Relaxed structures: Pnma Cr3C2(001) on F-43m CdS(110)

5 cells of Cr3C2(001) on 3 of CdS(110), with [1-10] along [001]; the film is strained by +0.5% and −4.2% in the plane and +2.0% along its normal. The learned potential PET-MAD placed the film on the substrate, for up to three pairs of terminations. DFT then relaxed up to 6 Å on each side of the interface, with the rest of the substrate held and the rest of the film rigid, and the same atoms of each slab alone.

The interface (40 C, 33 Cd, 60 Cr and 33 S atoms), relaxed in r2SCAN+rVV10:
166
Lattice="0 5.862 0 -12.4352 0 0 0 0 46.08" pbc="T T F"
S -10.355 1.59 6.611
S -6.21 1.59 6.611
S -2.065 1.59 6.611
Cd -12.429 0.443 7.259
Cd -8.283 0.443 7.259
Cd -4.138 0.443 7.259
Cd -10.358 2.965 8.707
Cd -6.213 2.965 8.707
Cd -2.067 2.965 8.707
S -12.43 4.418 8.877
S -8.285 4.418 8.877
S -4.14 4.418 8.877
S -10.359 1.511 10.848
S -6.214 1.511 10.848
S -2.069 1.511 10.848
Cd -12.432 0.048 10.942
Cd -8.287 0.048 10.942
Cd -4.142 0.048 10.942
Cd -10.363 2.931 12.952
Cd -6.218 2.931 12.952
Cd -2.072 2.931 12.952
S -8.29 4.396 12.952
S -4.145 4.396 12.952
S 0 4.396 12.952
Cd -8.29 0 15.025
Cd -4.145 0 15.025
Cd 0 0 15.025
S -10.363 1.466 15.025
S -6.218 1.466 15.025
S -2.072 1.466 15.025
Cd -10.363 2.931 17.097
Cd -6.218 2.931 17.097
Cd -2.072 2.931 17.097
S -8.29 4.396 17.097
S -4.145 4.396 17.097
S 0 4.396 17.097
Cd -8.29 0 19.17
Cd -4.145 0 19.17
Cd 0 0 19.17
S -10.363 1.466 19.17
S -6.218 1.466 19.17
S -2.072 1.466 19.17
Cd -10.363 2.931 21.242
Cd -6.218 2.931 21.242
Cd -2.072 2.931 21.242
S -8.29 4.396 21.242
S -4.145 4.396 21.242
S 0 4.396 21.242
Cd -0.014 0.123 23.174
S -6.249 1.439 23.349
S -10.351 1.514 23.343
S -2.132 1.487 23.331
Cd -8.314 5.85 23.312
Cd -4.187 5.828 23.34
S -4.248 4.144 25.269
S -8.351 4.3 25.328
S -12.432 4.699 25.297
Cd -10.555 3.014 25.372
Cd -1.94 2.997 25.378
Cd -6.362 2.728 25.555
Cd -1.056 0.395 27.186
Cd -3.888 5.492 27.305
Cd -8.919 5.327 27.532
S -6.574 1.168 27.71
S -10.563 2.024 27.823
S -1.052 3.206 27.943
Cr -9.948 3.557 29.444
Cr -5.028 1.216 29.469
Cr -7.377 2.405 29.489
Cr -0.102 4.68 29.506
Cr -12.167 2.204 29.557
Cr -2.555 5.831 29.55
Cr -9.709 1.061 29.686
Cr -7.208 5.781 29.671
Cr -2.248 3.391 29.77
Cr -4.708 4.642 29.791
C -0.735 0.502 30.034
C -5.623 2.967 30.007
C -8.159 4.026 30.034
C -10.696 5.182 29.999
C -3.236 1.649 30.07
C -8.162 1.029 30.956
C -10.65 2.171 31.013
C -0.704 3.34 31.016
C -5.699 5.746 31.014
C -3.213 4.553 31.07
Cr -11.6 0.477 31.285
Cr -1.649 1.644 31.319
Cr -4.144 2.825 31.325
Cr -6.636 4.023 31.333
Cr -9.119 5.177 31.307
Cr -6.352 1.628 31.627
Cr -8.857 2.78 31.606
Cr -11.308 3.928 31.579
Cr -3.833 0.449 31.716
Cr -1.358 5.096 31.656
C -10.298 0.015 32.811
C -0.337 1.183 32.818
C -5.338 3.533 32.846
C -7.817 4.72 32.829
C -2.83 2.349 32.852
Cr -8.315 0.801 33.093
Cr -10.809 1.962 33.099
Cr -0.839 3.129 33.103
Cr -3.346 4.293 33.126
Cr -5.834 5.493 33.111
Cr -2.095 0.762 33.683
Cr -4.602 1.947 33.687
Cr -7.095 3.126 33.685
Cr -9.574 4.294 33.681
Cr -12.046 5.461 33.682
C -4.089 -0.001 33.996
C -6.579 1.182 33.997
C -9.066 2.347 33.987
C -11.542 3.523 33.992
C -1.591 4.686 33.989
Cr -10.065 0.46 35.121
Cr -0.117 1.633 35.121
Cr -2.604 2.805 35.121
Cr -5.091 3.977 35.121
Cr -7.578 5.15 35.121
Cr -5.395 0.472 35.514
Cr -7.883 1.644 35.514
Cr -10.37 2.817 35.514
Cr -0.421 3.989 35.514
Cr -2.908 5.161 35.514
C -1.943 1.045 35.718
C -4.43 2.218 35.718
C -6.917 3.39 35.718
C -9.404 4.562 35.718
C -11.891 5.735 35.718
C -6.883 0.591 36.89
C -9.37 1.763 36.89
C -11.857 2.936 36.89
C -1.909 4.108 36.89
C -4.396 5.28 36.89
Cr -3.445 1.146 37.093
Cr -5.932 2.318 37.093
Cr -8.419 3.491 37.093
Cr -10.906 4.663 37.093
Cr -0.958 5.835 37.093
Cr -11.22 1.143 37.383
Cr -1.271 2.315 37.383
Cr -3.758 3.487 37.383
Cr -6.245 4.66 37.383
Cr -8.733 5.832 37.383
C -2.313 0.353 38.648
C -4.8 1.526 38.648
C -7.287 2.698 38.648
C -9.775 3.87 38.648
C -12.262 5.043 38.648
Cr -6.771 0.817 38.896
Cr -9.258 1.99 38.896
Cr -11.745 3.162 38.896
Cr -1.797 4.335 38.896
Cr -4.284 5.507 38.896
Cr -0.468 0.878 39.331
Cr -2.955 2.05 39.331
Cr -5.442 3.223 39.331
Cr -7.929 4.395 39.331
Cr -10.416 5.568 39.331
C -8.565 0.322 39.473
C -11.052 1.494 39.473
C -1.104 2.667 39.473
C -3.591 3.839 39.473
C -6.078 5.011 39.473

The strained slab of Pnma Cr3C2(001) alone (40 C and 60 Cr atoms), relaxed in r2SCAN+rVV10:
100
Lattice="0 5.862 0 -12.4352 0 0 0 0 23.04" pbc="T T F"
Cr -5.043 1.1 6.572
Cr -7.53 2.272 6.572
Cr -10.017 3.444 6.572
Cr -0.069 4.617 6.572
Cr -2.556 5.789 6.572
Cr -9.687 1.084 6.772
Cr -12.174 2.256 6.772
Cr -2.226 3.429 6.772
Cr -4.713 4.601 6.772
Cr -7.2 5.774 6.772
C -0.724 0.52 6.981
C -3.211 1.692 6.981
C -5.698 2.865 6.981
C -8.185 4.037 6.981
C -10.672 5.21 6.981
C -8.184 0.988 8.064
C -10.671 2.16 8.064
C -0.723 3.333 8.064
C -3.21 4.505 8.064
C -5.697 5.678 8.064
Cr -11.625 0.455 8.325
Cr -1.677 1.627 8.325
Cr -4.164 2.8 8.325
Cr -6.651 3.972 8.325
Cr -9.138 5.144 8.325
Cr -3.858 0.428 8.652
Cr -6.345 1.6 8.652
Cr -8.832 2.773 8.652
Cr -11.319 3.945 8.652
Cr -1.371 5.118 8.652
C -0.369 1.156 9.835
C -2.857 2.328 9.835
C -5.344 3.501 9.835
C -7.831 4.673 9.835
C -10.318 5.846 9.835
Cr -8.329 0.767 10.132
Cr -10.816 1.94 10.132
Cr -0.868 3.112 10.132
Cr -3.355 4.284 10.132
Cr -5.842 5.457 10.132
Cr -2.119 0.756 10.709
Cr -4.606 1.928 10.709
Cr -7.093 3.101 10.709
Cr -9.58 4.273 10.709
Cr -12.067 5.446 10.709
C -6.586 1.154 11.013
C -9.073 2.327 11.013
C -11.56 3.499 11.013
C -1.612 4.672 11.013
C -4.099 5.844 11.013
Cr -10.08 0.437 12.145
Cr -0.132 1.61 12.145
Cr -2.619 2.782 12.145
Cr -5.106 3.954 12.145
Cr -7.593 5.127 12.145
Cr -5.41 0.449 12.537
Cr -7.898 1.621 12.537
Cr -10.385 2.793 12.537
Cr -0.436 3.966 12.537
Cr -2.924 5.138 12.537
C -1.958 1.022 12.742
C -4.445 2.195 12.742
C -6.932 3.367 12.742
C -9.419 4.539 12.742
C -11.906 5.712 12.742
C -6.898 0.568 13.913
C -9.385 1.74 13.913
C -11.872 2.913 13.913
C -1.924 4.085 13.913
C -4.411 5.257 13.913
Cr -3.46 1.123 14.116
Cr -5.947 2.295 14.116
Cr -8.434 3.467 14.116
Cr -10.921 4.64 14.116
Cr -0.973 5.812 14.116
Cr -11.235 1.119 14.407
Cr -1.286 2.292 14.407
Cr -3.774 3.464 14.407
Cr -6.261 4.637 14.407
Cr -8.748 5.809 14.407
C -2.329 0.33 15.672
C -4.816 1.502 15.672
C -7.303 2.675 15.672
C -9.79 3.847 15.672
C -12.277 5.02 15.672
Cr -6.786 0.794 15.92
Cr -9.273 1.967 15.92
Cr -11.76 3.139 15.92
Cr -1.812 4.312 15.92
Cr -4.299 5.484 15.92
Cr -0.483 0.855 16.355
Cr -2.97 2.027 16.355
Cr -5.457 3.2 16.355
Cr -7.945 4.372 16.355
Cr -10.432 5.545 16.355
C -8.58 0.299 16.497
C -11.067 1.471 16.497
C -1.119 2.644 16.497
C -3.606 3.816 16.497
C -6.093 4.988 16.497

The interface (40 C, 33 Cd, 60 Cr and 33 S atoms), relaxed in r2SCAN+rVV10:
166
Lattice="0 5.862 0 -12.4352 0 0 0 0 46.08" pbc="T T F"
S -10.355 1.59 6.644
S -6.21 1.59 6.644
S -2.065 1.59 6.644
Cd -12.429 0.443 7.293
Cd -8.283 0.443 7.293
Cd -4.138 0.443 7.293
Cd -10.358 2.965 8.741
Cd -6.213 2.965 8.741
Cd -2.067 2.965 8.741
S -12.43 4.418 8.91
S -8.285 4.418 8.91
S -4.14 4.418 8.91
S -10.359 1.511 10.881
S -6.214 1.511 10.881
S -2.069 1.511 10.881
Cd -12.432 0.048 10.975
Cd -8.287 0.048 10.975
Cd -4.142 0.048 10.975
Cd -10.363 2.931 12.986
Cd -6.218 2.931 12.986
Cd -2.072 2.931 12.986
S -8.29 4.396 12.986
S -4.145 4.396 12.986
S 0 4.396 12.986
Cd -8.29 0 15.058
Cd -4.145 0 15.058
Cd 0 0 15.058
S -10.363 1.466 15.058
S -6.218 1.466 15.058
S -2.072 1.466 15.058
Cd -10.363 2.931 17.131
Cd -6.218 2.931 17.131
Cd -2.072 2.931 17.131
S -8.29 4.396 17.131
S -4.145 4.396 17.131
S 0 4.396 17.131
Cd -8.29 0 19.203
Cd -4.145 0 19.203
Cd 0 0 19.203
S -10.363 1.466 19.203
S -6.218 1.466 19.203
S -2.072 1.466 19.203
Cd -10.363 2.931 21.276
Cd -6.218 2.931 21.276
Cd -2.072 2.931 21.276
S -8.29 4.396 21.276
S -4.145 4.396 21.276
S 0 4.396 21.276
Cd -8.28 0.165 23.171
Cd -4.101 0.035 23.333
S -2.002 1.412 23.317
S -10.372 1.521 23.373
S -6.17 1.52 23.414
Cd -12.379 5.811 23.373
S -3.999 4.161 25.208
S -12.374 4.208 25.336
S -8.282 4.644 25.261
Cd -6.262 3.092 25.43
Cd -1.953 2.657 25.541
Cd -10.167 2.967 25.481
Cd -8.145 0.274 27.244
S -1.966 0.99 27.443
Cd -12.205 5.511 27.443
S -10.412 1.552 27.572
Cd -3.968 4.753 27.594
S -7.223 2.672 27.767
C -0.152 3.576 29.407
C -7.567 0.025 29.505
Cr -3.213 0.637 29.516
C -5.061 1.249 29.494
Cr -10.734 2.91 29.477
Cr -8.175 4.073 29.491
C -10.076 4.702 29.471
Cr -0.799 1.771 29.553
Cr -5.681 5.305 29.61
C -2.639 2.454 29.651
Cr -6.862 1.758 29.939
Cr -9.405 0.557 29.969
Cr -4.425 2.953 30.054
Cr -1.906 4.099 30.073
Cr -11.865 5.196 30.076
C -1.403 0.101 30.378
C -11.423 1.29 30.377
C -8.9 2.467 30.371
C -6.351 3.642 30.384
C -3.882 4.879 30.434
Cr -9.877 4.397 31.548
Cr -4.939 0.902 31.573
Cr -2.431 2.061 31.603
Cr -12.376 3.204 31.567
Cr -7.427 5.599 31.554
Cr -10.214 2.047 31.841
Cr -7.717 3.226 31.837
Cr -0.269 0.873 31.876
Cr -5.245 4.419 31.891
Cr -2.737 5.588 31.893
C -9.265 0.311 32.064
C -6.771 1.487 32.093
C -4.282 2.665 32.099
C -1.783 3.836 32.088
C -11.736 4.982 32.087
C -11.714 1.952 33.245
C -9.232 3.125 33.229
C -6.752 4.308 33.238
C -1.766 0.789 33.264
C -4.263 5.491 33.259
Cr -10.761 0.21 33.44
Cr -8.287 1.387 33.434
Cr -5.797 2.567 33.444
Cr -3.3 3.744 33.448
Cr -0.81 4.902 33.451
Cr -6.106 0.213 33.806
Cr -3.614 1.391 33.829
Cr -1.114 2.557 33.812
Cr -11.06 3.724 33.789
Cr -8.583 4.893 33.792
C -9.593 0.938 34.97
C -7.106 2.11 34.97
C -4.619 3.283 34.97
C -2.132 4.455 34.97
C -12.08 5.628 34.97
Cr -1.624 0.536 35.268
Cr -11.572 1.709 35.268
Cr -9.085 2.881 35.268
Cr -6.598 4.054 35.268
Cr -4.111 5.226 35.268
Cr -7.839 0.535 35.846
Cr -5.352 1.708 35.846
Cr -2.865 2.88 35.846
Cr -0.378 4.053 35.846
Cr -10.326 5.225 35.846
C -3.374 0.938 36.14
C -0.887 2.11 36.14
C -10.835 3.283 36.14
C -8.348 4.455 36.14
C -5.861 5.627 36.14
Cr -12.326 0.227 37.307
Cr -9.839 1.4 37.307
Cr -7.352 2.572 37.307
Cr -4.865 3.744 37.307
Cr -2.378 4.917 37.307
Cr -4.553 0.249 37.679
Cr -2.066 1.421 37.679
Cr -12.014 2.594 37.679
Cr -9.527 3.766 37.679
Cr -7.04 4.938 37.679
C -7.999 0.784 37.919
C -5.512 1.957 37.919
C -3.025 3.129 37.919
C -0.538 4.302 37.919
C -10.486 5.474 37.919
C -3.023 0.298 38.966
C -0.536 1.471 38.966
C -10.484 2.643 38.966
C -7.997 3.816 38.966
C -5.51 4.988 38.966
Cr -6.497 0.892 39.226
Cr -4.01 2.064 39.226
Cr -1.522 3.237 39.226
Cr -11.471 4.409 39.226
Cr -8.984 5.582 39.226
Cr -11.149 0.892 39.432
Cr -8.662 2.064 39.432
Cr -6.175 3.237 39.432
Cr -3.688 4.409 39.432
Cr -1.201 5.582 39.432

The strained slab of Pnma Cr3C2(001) alone (40 C and 60 Cr atoms), relaxed in r2SCAN+rVV10:
100
Lattice="0 5.862 0 -12.4352 0 0 0 0 23.04" pbc="T T F"
C -7.53 0.004 6.572
C -5.043 1.177 6.572
C -2.556 2.349 6.572
C -0.069 3.522 6.572
C -10.017 4.694 6.572
Cr -3.196 0.576 6.725
Cr -0.709 1.749 6.725
Cr -10.657 2.921 6.725
Cr -8.17 4.094 6.725
Cr -5.683 5.266 6.725
Cr -9.327 0.509 7.106
Cr -6.84 1.682 7.106
Cr -4.353 2.854 7.106
Cr -1.866 4.026 7.106
Cr -11.814 5.199 7.106
C -1.337 0.033 7.381
C -11.285 1.205 7.381
C -8.798 2.378 7.381
C -6.311 3.55 7.381
C -3.824 4.723 7.381
Cr -4.891 0.867 8.666
Cr -2.403 2.04 8.666
Cr -12.352 3.212 8.666
Cr -9.865 4.385 8.666
Cr -7.378 5.557 8.666
Cr -0.225 0.862 8.925
Cr -10.173 2.035 8.925
Cr -7.686 3.207 8.925
Cr -5.199 4.38 8.925
Cr -2.712 5.552 8.925
C -9.222 0.298 9.147
C -6.735 1.471 9.146
C -4.247 2.643 9.146
C -1.76 3.815 9.147
C -11.709 4.988 9.147
C -1.728 0.757 10.3
C -11.677 1.93 10.3
C -9.189 3.102 10.3
C -6.702 4.274 10.3
C -4.215 5.447 10.3
Cr -10.72 0.184 10.506
Cr -8.233 1.357 10.506
Cr -5.746 2.529 10.506
Cr -3.259 3.701 10.506
Cr -0.772 4.874 10.506
Cr -6.051 0.177 10.895
Cr -3.563 1.349 10.895
Cr -1.076 2.522 10.895
Cr -11.025 3.694 10.895
Cr -8.538 4.866 10.895
C -9.543 0.894 12.034
C -7.056 2.066 12.034
C -4.569 3.239 12.034
C -2.082 4.411 12.034
C -12.03 5.584 12.034
Cr -1.574 0.492 12.332
Cr -11.523 1.665 12.332
Cr -9.036 2.837 12.332
Cr -6.548 4.01 12.332
Cr -4.061 5.182 12.332
Cr -7.789 0.491 12.91
Cr -5.302 1.664 12.91
Cr -2.815 2.836 12.91
Cr -0.328 4.009 12.91
Cr -10.276 5.181 12.91
C -3.324 0.894 13.204
C -0.837 2.066 13.204
C -10.785 3.238 13.204
C -8.298 4.411 13.204
C -5.811 5.583 13.204
Cr -12.276 0.183 14.371
Cr -9.789 1.356 14.371
Cr -7.302 2.528 14.371
Cr -4.815 3.7 14.371
Cr -2.328 4.873 14.371
Cr -4.503 0.205 14.743
Cr -2.016 1.377 14.743
Cr -11.964 2.55 14.743
Cr -9.477 3.722 14.743
Cr -6.99 4.894 14.743
C -7.949 0.74 14.983
C -5.462 1.913 14.983
C -2.975 3.085 14.983
C -0.488 4.258 14.983
C -10.436 5.43 14.983
C -2.973 0.254 16.03
C -0.486 1.427 16.03
C -10.434 2.599 16.03
C -7.947 3.772 16.03
C -5.46 4.944 16.03
Cr -6.447 0.848 16.29
Cr -3.96 2.02 16.29
Cr -1.473 3.193 16.29
Cr -11.421 4.365 16.29
Cr -8.934 5.538 16.29
Cr -11.099 0.848 16.496
Cr -8.612 2.02 16.496
Cr -6.125 3.193 16.496
Cr -3.638 4.365 16.496
Cr -1.151 5.538 16.496
